Relaxed structures from a DFT study of a vacancy of Se in free-standing monolayer GaSe

They can include metastable forms and reference structures, such as a clean host or a free molecule. Learned potentials proposed many of the starting structures, and made any amorphous part.

A slab (Ga72Se71, charge -2), relaxed in r2SCAN+rVV10:
143
Lattice="22.5035 0 0 -11.2517 19.4886 0 0 0 21" pbc="T T F"
Se -0.093 2.114 8.001
Se 18.699 2.16 8.022
Se 9.348 18.363 8.029
Se 16.867 5.422 8.127
Se -1.867 5.47 8.067
Se -3.751 8.687 8.132
Se 14.987 8.661 8.143
Se -5.619 11.916 8.134
Se 13.118 11.898 8.145
Se -7.48 15.147 8.137
Se 11.255 15.146 8.133
Se -9.325 18.388 8.079
Se 5.618 18.401 8.125
Se 7.445 2.169 8.241
Se 11.217 2.17 8.201
Se 14.977 2.175 8.156
Se 9.332 5.398 8.22
Se 13.096 5.409 8.171
Se 3.727 8.611 8.239
Se 7.466 8.63 8.22
Se 11.221 8.644 8.182
Se 0.012 8.66 8.181
Se -1.86 11.92 8.16
Se 1.885 11.904 8.188
Se 5.614 11.878 8.202
Se 9.358 11.887 8.174
Se 7.499 15.132 8.158
Se -3.735 15.166 8.162
Se 0.012 15.165 8.175
Se 3.756 15.152 8.17
Se -5.622 18.417 8.188
Se -1.876 18.417 8.19
Se 1.873 18.412 8.17
Se 3.665 2.17 8.285
Se 1.837 5.337 8.277
Se 5.574 5.382 8.263
Ga 18.788 0.021 9.225
Ga 11.254 0 9.346
Ga 15.021 0.006 9.304
Ga 13.116 3.242 9.334
Ga 16.911 3.235 9.27
Ga 20.583 3.261 9.254
Ga -3.724 6.492 9.264
Ga 11.223 6.479 9.347
Ga 15.001 6.488 9.297
Ga -5.626 9.748 9.289
Ga -1.867 9.742 9.312
Ga 9.347 9.729 9.348
Ga 13.113 9.737 9.31
Ga -7.499 12.992 9.292
Ga -3.744 12.996 9.306
Ga 0.01 12.996 9.331
Ga 3.752 12.994 9.345
Ga 7.491 12.987 9.337
Ga 11.244 12.996 9.302
Ga -5.623 16.249 9.317
Ga -1.867 16.248 9.333
Ga 1.891 16.249 9.328
Ga -9.366 16.267 9.272
Ga 5.641 16.253 9.305
Ga 9.382 16.276 9.276
Ga 11.239 19.452 9.262
Ga 5.541 3.216 9.448
Ga 9.332 3.231 9.382
Ga 3.68 6.437 9.443
Ga -0.032 6.477 9.368
Ga 7.447 6.464 9.395
Ga 1.864 9.735 9.365
Ga 5.589 9.714 9.381
Ga -7.534 19.471 9.379
Ga -3.764 19.483 9.369
Ga 1.654 3.124 9.462
Ga 15.071 0.022 11.734
Ga 18.887 0.078 11.663
Ga 0.295 0.245 11.705
Ga 17.019 3.251 11.703
Ga -1.525 3.379 11.695
Ga -3.734 6.52 11.695
Ga 15.009 6.487 11.727
Ga 13.116 9.739 11.741
Ga -5.627 9.755 11.718
Ga -1.867 9.751 11.744
Ga -7.492 12.985 11.721
Ga -3.742 12.997 11.738
Ga 11.247 13.003 11.731
Ga -9.346 16.243 11.704
Ga -5.615 16.243 11.75
Ga 5.678 16.288 11.735
Ga 9.45 16.365 11.71
Ga 3.749 0.019 11.821
Ga 11.281 0.001 11.777
Ga 0.886 2.684 11.764
Ga 9.34 3.224 11.813
Ga 13.161 3.242 11.764
Ga 0.013 6.482 11.81
Ga 7.435 6.458 11.827
Ga 11.228 6.477 11.778
Ga 1.869 9.747 11.797
Ga 5.587 9.722 11.812
Ga 9.348 9.734 11.779
Ga 0.017 13.004 11.763
Ga 3.766 13.015 11.776
Ga 7.514 13.025 11.767
Ga -1.856 16.248 11.764
Ga 1.912 16.261 11.76
Ga -3.748 19.481 11.801
Ga 5.466 3.183 11.88
Ga 3.613 6.383 11.875
Se 18.959 2.234 12.796
Se 9.538 18.556 12.8
Se 3.58 2.131 12.942
Se 11.276 2.166 12.932
Se 15.089 2.189 12.874
Se 1.753 5.273 12.933
Se 13.136 5.416 12.91
Se 16.896 5.423 12.855
Se -1.932 5.499 12.916
Se -3.77 8.689 12.875
Se -0.016 8.696 12.933
Se 11.245 8.658 12.917
Se 15.003 8.661 12.881
Se -5.623 11.91 12.887
Se -1.871 11.925 12.902
Se 1.889 11.938 12.933
Se 5.638 11.928 12.932
Se 9.383 11.915 12.913
Se 13.127 11.91 12.884
Se -7.485 15.126 12.881
Se -3.733 15.151 12.904
Se 0.03 15.174 12.915
Se 3.799 15.196 12.91
Se 7.564 15.221 12.878
Se 11.268 15.169 12.861
Se -9.329 18.315 12.926
Se -5.599 18.372 12.939
Se -1.84 18.402 12.936
Se 1.935 18.428 12.909
Se 5.733 18.468 12.852
Se 7.471 2.144 12.968
Se 5.573 5.383 12.999
Se 9.36 5.402 12.957
Se 3.715 8.64 12.964
Se 7.483 8.653 12.957

A slab (Ga72Se71, charge -2), relaxed in HSE06:
143
Lattice="22.6561 0 0 -11.328 19.6207 0 0 0 21" pbc="T T F"
Se -0.1 2.126 7.999
Se 18.823 2.174 8.022
Se 9.412 18.489 8.032
Se -1.884 5.514 8.061
Se 16.979 5.458 8.131
Se -3.78 8.746 8.134
Se 15.087 8.72 8.146
Se -5.659 11.996 8.134
Se 13.206 11.979 8.148
Se -7.533 15.248 8.138
Se 11.329 15.248 8.136
Se -9.387 18.509 8.073
Se 5.658 18.527 8.134
Se 7.496 2.182 8.23
Se 11.296 2.183 8.195
Se 15.08 2.189 8.158
Se 9.394 5.435 8.214
Se 13.185 5.446 8.17
Se 0.009 8.719 8.18
Se 3.75 8.669 8.231
Se 7.516 8.688 8.215
Se 11.297 8.704 8.18
Se -1.875 12.001 8.158
Se 1.897 11.985 8.184
Se 5.652 11.961 8.198
Se 9.421 11.968 8.173
Se 7.55 15.237 8.162
Se -3.761 15.267 8.158
Se 0.012 15.267 8.172
Se 3.781 15.256 8.168
Se -5.661 18.54 8.183
Se -1.888 18.54 8.184
Se 1.887 18.536 8.167
Se 3.688 2.182 8.277
Se 1.845 5.374 8.271
Se 5.607 5.416 8.253
Ga 18.918 0.023 9.224
Ga 20.717 3.289 9.242
Ga 11.33 -0.001 9.334
Ga 15.12 0.005 9.301
Ga 13.204 3.264 9.327
Ga 17.025 3.257 9.268
Ga -3.751 6.537 9.258
Ga 11.297 6.522 9.337
Ga 15.099 6.532 9.294
Ga -5.666 9.815 9.285
Ga -1.881 9.808 9.305
Ga 9.409 9.793 9.338
Ga 13.201 9.803 9.305
Ga -7.55 13.079 9.287
Ga -3.771 13.084 9.299
Ga 0.009 13.083 9.321
Ga 3.776 13.082 9.336
Ga 7.541 13.074 9.33
Ga 11.318 13.083 9.298
Ga -9.431 16.377 9.265
Ga -5.661 16.359 9.308
Ga -1.881 16.357 9.321
Ga 1.902 16.358 9.32
Ga 5.677 16.362 9.303
Ga 9.446 16.387 9.274
Ga 11.319 19.581 9.254
Ga 5.578 3.236 9.435
Ga 9.394 3.251 9.366
Ga -0.035 6.519 9.362
Ga 3.703 6.48 9.432
Ga 7.491 6.505 9.38
Ga 1.876 9.8 9.355
Ga 5.625 9.779 9.367
Ga -7.586 19.603 9.37
Ga -3.79 19.615 9.356
Ga 1.668 3.146 9.451
Ga 19.017 0.08 11.688
Ga 0.294 0.221 11.727
Ga 17.129 3.271 11.727
Ga -1.565 3.416 11.712
Ga 15.106 6.53 11.748
Ga -3.764 6.565 11.716
Ga -5.668 9.822 11.739
Ga -7.544 13.073 11.741
Ga -9.412 16.352 11.722
Ga 9.51 16.471 11.733
Ga 3.775 0.022 11.838
Ga 11.356 0 11.79
Ga 15.169 0.02 11.756
Ga 0.855 2.685 11.76
Ga 9.403 3.244 11.822
Ga 13.248 3.264 11.782
Ga 0.014 6.523 11.83
Ga 7.478 6.497 11.836
Ga 11.302 6.521 11.793
Ga -1.88 9.816 11.762
Ga 1.881 9.812 11.812
Ga 5.622 9.788 11.824
Ga 9.411 9.798 11.794
Ga 13.204 9.804 11.761
Ga -3.769 13.084 11.755
Ga 0.015 13.09 11.778
Ga 3.79 13.103 11.792
Ga 7.562 13.111 11.785
Ga 11.32 13.089 11.752
Ga -5.652 16.353 11.764
Ga -1.87 16.356 11.778
Ga 1.922 16.369 11.777
Ga 5.714 16.396 11.758
Ga -3.775 19.613 11.813
Ga 5.501 3.194 11.893
Ga 3.628 6.427 11.89
Se 19.076 2.248 12.82
Se 9.597 18.672 12.824
Se 11.35 2.179 12.938
Se 15.184 2.202 12.889
Se 1.765 5.317 12.947
Se -1.948 5.543 12.935
Se 13.219 5.451 12.922
Se 17.006 5.459 12.871
Se -3.797 8.749 12.887
Se 11.319 8.715 12.927
Se 15.102 8.719 12.896
Se -0.018 8.756 12.942
Se -5.663 11.991 12.901
Se -1.885 12.005 12.912
Se 1.9 12.018 12.942
Se 5.673 12.007 12.94
Se 9.443 11.993 12.925
Se 13.214 11.99 12.897
Se -7.536 15.229 12.89
Se -3.759 15.252 12.913
Se 0.027 15.275 12.924
Se 3.82 15.297 12.922
Se 7.611 15.32 12.892
Se 11.343 15.27 12.876
Se -9.386 18.435 12.943
Se -5.636 18.494 12.946
Se -1.854 18.525 12.941
Se 1.944 18.55 12.921
Se 5.768 18.591 12.865
Se 3.617 2.138 12.957
Se 7.527 2.158 12.973
Se 5.607 5.416 13.001
Se 9.42 5.438 12.958
Se 3.741 8.701 12.971
Se 7.531 8.708 12.959

A slab (Ga72Se71, charge +2), relaxed in HSE06:
143
Lattice="22.6561 0 0 -11.328 19.6207 0 0 0 21" pbc="T T F"
Se 0 2.18 8.142
Se 3.814 2.172 8.085
Se 7.564 2.181 8.136
Se 11.328 2.18 8.138
Se 15.092 2.181 8.135
Se 18.841 2.172 8.084
Se -1.9 5.488 8.085
Se 1.9 5.488 8.085
Se 5.679 5.459 8.13
Se 9.445 5.452 8.136
Se 13.211 5.453 8.136
Se 16.977 5.459 8.13
Se -3.783 8.731 8.135
Se 0 8.734 8.126
Se 3.782 8.731 8.135
Se 7.556 8.724 8.136
Se 11.328 8.72 8.138
Se 15.1 8.724 8.136
Se -5.664 11.991 8.138
Se -1.889 11.994 8.137
Se 1.889 11.994 8.138
Se 5.664 11.991 8.138
Se 9.439 11.985 8.136
Se 13.217 11.985 8.136
Se 11.328 15.243 8.129
Se -7.547 15.25 8.135
Se -3.774 15.258 8.138
Se 0 15.261 8.14
Se 3.773 15.258 8.137
Se 7.546 15.25 8.135
Se -9.414 18.502 8.085
Se -5.652 18.524 8.126
Se -1.885 18.53 8.138
Se 1.884 18.53 8.137
Se 5.652 18.524 8.126
Se 9.414 18.501 8.085
Ga 1.935 3.298 9.135
Ga 20.72 3.298 9.134
Ga 11.328 19.566 9.135
Ga 0 6.561 9.244
Ga -7.534 19.61 9.244
Ga 7.534 19.61 9.244
Ga 11.328 0.002 9.296
Ga 5.697 3.286 9.272
Ga 9.453 3.279 9.295
Ga 13.203 3.279 9.294
Ga 16.959 3.285 9.272
Ga 11.328 6.546 9.296
Ga 3.806 6.562 9.272
Ga 7.574 6.553 9.293
Ga 15.082 6.553 9.293
Ga 18.85 6.562 9.272
Ga -1.893 9.823 9.288
Ga 1.893 9.824 9.289
Ga 5.678 9.818 9.295
Ga 9.445 9.808 9.296
Ga 13.211 9.807 9.296
Ga 16.978 9.817 9.295
Ga -3.777 13.08 9.296
Ga 0 13.084 9.296
Ga 3.777 13.08 9.296
Ga 7.553 13.065 9.294
Ga 11.328 13.056 9.293
Ga 15.103 13.065 9.295
Ga -5.655 16.34 9.288
Ga -1.885 16.349 9.296
Ga 1.885 16.349 9.296
Ga 5.655 16.34 9.288
Ga 9.436 16.314 9.271
Ga 13.219 16.315 9.272
Ga -3.763 19.619 9.289
Ga 3.762 19.619 9.288
Ga 2.308 3.513 11.559
Ga 20.348 3.512 11.558
Ga 11.328 19.136 11.558
Ga 5.727 3.299 11.739
Ga 16.929 3.298 11.739
Ga 0 6.557 11.7
Ga 3.832 6.581 11.739
Ga 18.824 6.581 11.739
Ga -1.89 9.819 11.744
Ga 1.889 9.82 11.744
Ga -5.657 16.345 11.744
Ga 5.657 16.345 11.744
Ga 9.433 16.282 11.739
Ga 13.223 16.282 11.739
Ga -7.537 19.613 11.7
Ga -3.768 19.618 11.745
Ga 3.767 19.618 11.744
Ga 7.538 19.612 11.699
Ga 11.328 0.002 11.754
Ga 9.455 3.281 11.753
Ga 13.201 3.281 11.753
Ga 11.328 6.547 11.755
Ga 7.579 6.556 11.751
Ga 15.077 6.556 11.751
Ga 5.68 9.818 11.753
Ga 9.446 9.807 11.755
Ga 13.21 9.807 11.755
Ga 16.975 9.818 11.753
Ga 11.328 13.05 11.751
Ga -3.777 13.08 11.754
Ga 0 13.083 11.753
Ga 3.777 13.08 11.754
Ga 7.553 13.062 11.752
Ga 15.102 13.062 11.753
Ga -1.886 16.35 11.753
Ga 1.886 16.35 11.753
Se 3.766 2.178 12.902
Se 7.554 2.179 12.908
Se 11.328 2.18 12.915
Se 15.101 2.179 12.908
Se 18.89 2.177 12.901
Se -1.881 5.443 12.901
Se 1.881 5.444 12.902
Se 5.675 5.457 12.91
Se 9.443 5.452 12.916
Se 13.212 5.452 12.916
Se 16.981 5.457 12.91
Se -3.777 8.723 12.908
Se 0 8.697 12.891
Se 3.776 8.723 12.908
Se 7.555 8.723 12.916
Se 11.328 8.721 12.916
Se 15.1 8.722 12.916
Se -5.664 11.991 12.915
Se -1.888 11.986 12.91
Se 1.887 11.986 12.91
Se 5.664 11.991 12.915
Se 9.44 11.987 12.915
Se 13.216 11.987 12.915
Se 11.328 15.248 12.91
Se -7.55 15.259 12.908
Se -3.78 15.264 12.91
Se 0 15.261 12.911
Se 3.78 15.264 12.909
Se 7.55 15.259 12.908
Se -9.443 18.541 12.901
Se -5.684 18.543 12.891
Se -1.893 18.533 12.91
Se 1.893 18.533 12.91
Se 5.684 18.543 12.89
Se 9.442 18.54 12.901

A slab (Ga72Se71, charge +1, net moment 1 μB), relaxed in HSE06:
143
Lattice="22.6561 0 0 -11.328 19.6207 0 0 0 21" pbc="T T F"
Se 0 2.18 8.012
Se 3.805 2.169 8.134
Se 18.851 2.169 8.134
Se -1.893 5.481 8.133
Se 1.893 5.481 8.133
Se -9.416 18.511 8.134
Se 9.416 18.511 8.134
Se 7.56 2.181 8.199
Se 11.328 2.182 8.214
Se 15.096 2.182 8.199
Se 5.675 5.456 8.19
Se 9.444 5.453 8.215
Se 13.212 5.453 8.215
Se 16.981 5.457 8.19
Se -3.781 8.727 8.198
Se 0 8.741 8.174
Se 3.781 8.727 8.199
Se 7.556 8.723 8.215
Se 11.328 8.72 8.221
Se 15.1 8.723 8.215
Se -5.666 11.989 8.215
Se -1.89 11.995 8.203
Se 1.89 11.995 8.203
Se 5.666 11.989 8.215
Se 9.44 11.986 8.215
Se 13.216 11.986 8.215
Se 11.328 15.248 8.19
Se -7.549 15.253 8.199
Se -3.773 15.257 8.203
Se 0 15.261 8.205
Se 3.773 15.257 8.203
Se 7.549 15.253 8.199
Se -5.646 18.52 8.175
Se -1.883 18.53 8.203
Se 1.883 18.53 8.203
Se 5.646 18.52 8.175
Ga 0 0.017 9.162
Ga -1.873 3.262 9.161
Ga 1.873 3.262 9.161
Ga 5.673 3.276 9.33
Ga 16.983 3.276 9.33
Ga 3.786 6.545 9.329
Ga 18.871 6.545 9.329
Ga 0 6.56 9.294
Ga -1.889 9.817 9.348
Ga 1.889 9.817 9.348
Ga -5.659 16.346 9.348
Ga 5.659 16.346 9.348
Ga 9.441 16.34 9.33
Ga 13.215 16.34 9.33
Ga -7.535 19.611 9.295
Ga -3.769 19.618 9.348
Ga 3.769 19.618 9.348
Ga 7.535 19.611 9.295
Ga 11.328 -0.001 9.363
Ga 9.443 3.274 9.367
Ga 13.213 3.274 9.367
Ga 7.559 6.545 9.364
Ga 11.328 6.543 9.375
Ga 15.096 6.545 9.364
Ga 5.669 9.811 9.367
Ga 9.442 9.809 9.375
Ga 13.214 9.809 9.375
Ga 16.987 9.811 9.367
Ga -3.776 13.081 9.363
Ga 0 13.082 9.359
Ga 3.775 13.081 9.364
Ga 7.554 13.076 9.367
Ga 11.328 13.072 9.365
Ga 15.102 13.076 9.367
Ga -1.886 16.35 9.359
Ga 1.886 16.35 9.359
Ga 1.946 3.303 11.625
Ga 20.71 3.303 11.625
Ga 11.328 19.555 11.626
Ga 18.877 -0.002 11.747
Ga 0 6.544 11.747
Ga -7.548 19.619 11.748
Ga 7.55 0.001 11.805
Ga 11.328 0.001 11.82
Ga 15.107 0.001 11.805
Ga 5.66 3.282 11.789
Ga 9.437 3.273 11.824
Ga 13.219 3.273 11.824
Ga 16.996 3.282 11.789
Ga 3.785 6.531 11.788
Ga 7.558 6.544 11.822
Ga 11.328 6.541 11.832
Ga 15.099 6.543 11.822
Ga 18.871 6.531 11.788
Ga -1.887 9.808 11.804
Ga 1.888 9.808 11.804
Ga 5.666 9.806 11.824
Ga 9.441 9.81 11.832
Ga 13.215 9.81 11.832
Ga 16.991 9.806 11.824
Ga -3.777 13.08 11.82
Ga 0 13.079 11.816
Ga 3.777 13.08 11.82
Ga 7.556 13.081 11.824
Ga 11.328 13.074 11.822
Ga 15.1 13.081 11.824
Ga 9.452 16.348 11.789
Ga 13.204 16.348 11.789
Ga -5.666 16.352 11.805
Ga -1.889 16.351 11.816
Ga 1.889 16.351 11.816
Ga 5.666 16.353 11.805
Se 3.695 2.183 12.897
Se 18.961 2.183 12.897
Se -1.85 5.378 12.896
Se 1.85 5.378 12.896
Se 0 8.69 12.945
Se -5.69 18.546 12.946
Se 5.69 18.546 12.946
Se -9.483 18.6 12.897
Se 9.484 18.6 12.897
Se 7.525 2.18 12.962
Se 11.328 2.18 12.977
Se 15.132 2.18 12.962
Se 5.65 5.442 12.96
Se 9.435 5.449 12.983
Se 13.221 5.449 12.983
Se 17.006 5.442 12.96
Se -3.762 8.696 12.961
Se 3.762 8.696 12.961
Se 7.548 8.717 12.983
Se 11.328 8.72 12.988
Se 15.108 8.717 12.983
Se -5.664 11.991 12.977
Se -1.887 11.981 12.968
Se 1.887 11.981 12.968
Se 5.664 11.991 12.977
Se 9.441 11.996 12.983
Se 13.215 11.995 12.983
Se -7.566 15.284 12.962
Se -3.784 15.266 12.968
Se 0 15.261 12.97
Se 3.784 15.266 12.968
Se 7.566 15.284 12.962
Se 11.328 15.277 12.96
Se -1.897 18.535 12.968
Se 1.897 18.535 12.968

A slab (Ga72Se71), relaxed in HSE06:
143
Lattice="22.6561 0 0 -11.328 19.6207 0 0 0 21" pbc="T T F"
Se 0.001 2.18 7.95
Se 3.78 2.172 8.199
Se 18.875 2.173 8.201
Se -1.884 5.458 8.201
Se 1.884 5.456 8.201
Se 16.987 5.453 8.25
Se 0 8.737 8.225
Se 11.328 15.256 8.25
Se -9.432 18.531 8.2
Se -5.648 18.522 8.224
Se 5.649 18.522 8.225
Se 9.433 18.532 8.201
Se 7.549 2.182 8.266
Se 11.328 2.185 8.281
Se 15.107 2.183 8.267
Se 5.668 5.453 8.25
Se 9.441 5.452 8.286
Se 13.214 5.452 8.286
Se -3.777 8.717 8.266
Se 3.777 8.716 8.267
Se 7.554 8.721 8.286
Se 11.327 8.721 8.295
Se 15.102 8.721 8.285
Se -5.668 11.988 8.281
Se -1.89 11.993 8.262
Se 1.891 11.993 8.263
Se 5.668 11.988 8.282
Se 9.441 11.989 8.286
Se 13.215 11.989 8.286
Se -7.555 15.262 8.266
Se -3.774 15.257 8.262
Se 0.001 15.26 8.265
Se 3.775 15.257 8.263
Se 7.556 15.262 8.268
Se -1.884 18.531 8.262
Se 1.885 18.532 8.263
Ga 0.001 0.088 9.259
Ga -1.81 3.225 9.251
Ga 1.813 3.225 9.258
Ga 11.328 -0.001 9.422
Ga 5.639 3.268 9.391
Ga 9.433 3.268 9.432
Ga 13.222 3.268 9.432
Ga 17.015 3.27 9.391
Ga -3.764 6.521 9.391
Ga 0.001 6.55 9.36
Ga 3.762 6.519 9.392
Ga 7.545 6.536 9.43
Ga 11.327 6.539 9.444
Ga 15.11 6.537 9.429
Ga -5.659 9.806 9.431
Ga -1.881 9.808 9.405
Ga 1.882 9.808 9.406
Ga 5.658 9.806 9.432
Ga 9.438 9.812 9.444
Ga 13.217 9.812 9.443
Ga -7.554 13.088 9.431
Ga -3.775 13.081 9.422
Ga 0 13.079 9.416
Ga 3.775 13.081 9.423
Ga 7.553 13.088 9.433
Ga 11.328 13.089 9.43
Ga -9.451 16.373 9.391
Ga -5.662 16.357 9.405
Ga -1.889 16.351 9.416
Ga 1.889 16.351 9.416
Ga 5.663 16.357 9.406
Ga 9.452 16.374 9.392
Ga -7.543 19.616 9.36
Ga -3.781 19.616 9.405
Ga 3.781 19.616 9.406
Ga 7.545 19.616 9.36
Ga 0.007 0.361 11.731
Ga -1.602 3.104 11.726
Ga 1.58 3.084 11.73
Ga 3.761 0.009 11.813
Ga 18.898 0.009 11.813
Ga 5.577 3.265 11.846
Ga 17.075 3.268 11.847
Ga -3.732 6.47 11.846
Ga 0.001 6.52 11.813
Ga 3.727 6.465 11.847
Ga -9.479 16.429 11.846
Ga 9.481 16.431 11.848
Ga 7.533 -0.001 11.862
Ga 11.328 -0.001 11.878
Ga 15.124 0 11.862
Ga 9.416 3.265 11.889
Ga 13.238 3.266 11.889
Ga 7.532 6.529 11.887
Ga 11.327 6.535 11.9
Ga 15.122 6.53 11.886
Ga -5.649 9.793 11.888
Ga -1.877 9.793 11.862
Ga 1.878 9.793 11.862
Ga 5.648 9.792 11.889
Ga 9.435 9.813 11.901
Ga 13.22 9.814 11.9
Ga -7.56 13.104 11.888
Ga -3.775 13.081 11.877
Ga 0 13.075 11.873
Ga 3.776 13.081 11.878
Ga 7.56 13.104 11.889
Ga 11.328 13.104 11.887
Ga -5.673 16.368 11.861
Ga -1.892 16.353 11.873
Ga 1.893 16.353 11.873
Ga 5.674 16.368 11.863
Se 3.605 2.187 12.92
Se 19.049 2.19 12.921
Se -1.812 5.299 12.921
Se 1.807 5.291 12.918
Se -9.532 18.676 12.92
Se 9.537 18.68 12.919
Se 7.487 2.18 13.007
Se 11.328 2.179 13.031
Se 15.167 2.181 13.007
Se 5.626 5.428 13.02
Se 9.426 5.444 13.043
Se 13.229 5.445 13.043
Se 17.028 5.43 13.02
Se -3.745 8.666 13.007
Se 0 8.68 13.008
Se 3.743 8.663 13.007
Se 7.54 8.711 13.043
Se 15.115 8.712 13.042
Se -5.664 11.991 13.03
Se -1.887 11.976 13.022
Se 1.887 11.976 13.022
Se 5.664 11.991 13.031
Se 9.442 12.006 13.043
Se 13.214 12.006 13.042
Se -7.584 15.317 13.006
Se -3.788 15.268 13.022
Se 0 15.26 13.022
Se 3.789 15.269 13.023
Se 7.586 15.318 13.007
Se 11.329 15.305 13.02
Se -5.697 18.55 13.008
Se -1.9 18.537 13.022
Se 1.901 18.537 13.022
Se 5.699 18.551 13.009
Se 11.328 8.721 13.05

A slab (Ga72Se71, charge -1, net moment 1 μB), relaxed in HSE06:
143
Lattice="22.6561 0 0 -11.328 19.6207 0 0 0 21" pbc="T T F"
Se -0.051 2.151 7.976
Se 3.722 2.168 8.246
Se 15.094 2.185 8.24
Se 18.855 2.179 8.151
Se 1.851 5.41 8.245
Se -1.894 5.488 8.153
Se 16.975 5.454 8.211
Se -3.784 8.733 8.217
Se -0.001 8.732 8.218
Se 15.088 8.717 8.234
Se -5.666 11.99 8.223
Se -1.885 11.998 8.232
Se 1.892 11.992 8.245
Se 13.204 11.979 8.234
Se -7.545 15.248 8.217
Se 7.551 15.249 8.241
Se 11.323 15.244 8.211
Se -3.768 15.26 8.232
Se 0.007 15.265 8.243
Se 3.78 15.259 8.243
Se -9.411 18.507 8.154
Se -5.655 18.524 8.218
Se -1.885 18.534 8.245
Se 1.889 18.535 8.243
Se 5.657 18.527 8.206
Se 9.427 18.51 8.152
Se 7.514 2.178 8.267
Se 11.308 2.182 8.264
Se 5.626 5.428 8.263
Se 9.408 5.438 8.271
Se 13.192 5.444 8.25
Se 3.755 8.689 8.268
Se 7.525 8.699 8.271
Se 11.303 8.706 8.257
Se 5.655 11.972 8.265
Se 9.423 11.973 8.251
Ga 0.007 0.035 9.265
Ga 18.896 0.009 9.323
Ga -1.855 3.259 9.264
Ga -3.769 6.533 9.345
Ga -9.443 16.361 9.345
Ga 15.118 0 9.383
Ga 1.733 3.181 9.376
Ga 5.592 3.244 9.421
Ga 9.404 3.254 9.42
Ga 13.21 3.263 9.404
Ga 17.017 3.266 9.359
Ga -0.022 6.539 9.376
Ga 3.717 6.491 9.421
Ga 7.504 6.513 9.421
Ga 11.303 6.525 9.41
Ga 15.097 6.532 9.382
Ga -1.886 9.809 9.374
Ga 1.873 9.806 9.398
Ga 5.632 9.787 9.42
Ga 9.414 9.796 9.41
Ga 13.201 9.802 9.392
Ga 16.987 9.809 9.375
Ga -3.777 13.08 9.38
Ga 0.003 13.082 9.391
Ga 3.773 13.083 9.403
Ga 7.543 13.079 9.405
Ga 11.317 13.079 9.382
Ga 15.1 13.077 9.375
Ga -5.665 16.353 9.374
Ga -1.885 16.353 9.391
Ga 1.896 16.355 9.395
Ga 5.671 16.363 9.383
Ga 9.449 16.375 9.36
Ga -7.565 19.602 9.376
Ga -3.788 19.61 9.398
Ga 0 19.617 9.403
Ga 0.212 0.284 11.744
Ga -1.538 3.313 11.743
Ga 3.765 -0.001 11.837
Ga 15.154 0.012 11.839
Ga 18.975 0.055 11.778
Ga 1.192 2.867 11.789
Ga 17.108 3.274 11.815
Ga -3.765 6.534 11.801
Ga -0.007 6.531 11.837
Ga 15.104 6.528 11.838
Ga -1.884 9.806 11.832
Ga 13.203 9.803 11.848
Ga 16.989 9.81 11.83
Ga -3.776 13.081 11.836
Ga 0.007 13.084 11.848
Ga 11.317 13.088 11.838
Ga 15.102 13.079 11.83
Ga -9.439 16.364 11.801
Ga -5.665 16.356 11.832
Ga -1.882 16.355 11.848
Ga 5.699 16.389 11.839
Ga 9.502 16.45 11.816
Ga 11.342 -0.001 11.858
Ga 5.5 3.224 11.876
Ga 9.391 3.25 11.876
Ga 13.239 3.263 11.86
Ga 3.653 6.421 11.876
Ga 7.487 6.503 11.878
Ga 11.302 6.522 11.866
Ga 1.875 9.804 11.854
Ga 5.622 9.778 11.876
Ga 9.412 9.798 11.866
Ga 3.782 13.093 11.859
Ga 7.557 13.104 11.861
Ga 1.909 16.363 11.852
Ga -3.788 19.613 11.854
Se 3.545 2.161 12.921
Se 19.091 2.237 12.878
Se 1.755 5.259 12.921
Se 9.596 18.686 12.878
Se 7.477 2.166 13.001
Se 11.327 2.179 13.006
Se 15.177 2.195 12.974
Se 5.594 5.41 13.024
Se 9.407 5.436 13.019
Se 13.214 5.447 13.004
Se -1.902 5.463 12.958
Se 17.008 5.451 12.969
Se -3.781 8.719 12.969
Se -0.011 8.723 12.995
Se 3.726 8.661 13.001
Se 7.523 8.699 13.019
Se 11.314 8.712 13.007
Se 15.101 8.715 12.986
Se -5.667 11.989 12.985
Se -1.889 11.992 12.987
Se 1.893 11.997 13.003
Se 5.662 11.99 13.006
Se 9.436 11.99 13.004
Se 13.21 11.991 12.986
Se -7.556 15.257 12.969
Se -3.775 15.259 12.987
Se 0.014 15.269 12.997
Se 3.808 15.285 12.997
Se 7.601 15.318 12.974
Se 11.337 15.275 12.969
Se -9.436 18.513 12.958
Se -5.667 18.52 12.995
Se -1.88 18.532 13.003
Se 1.925 18.546 12.997
Se 5.747 18.579 12.964
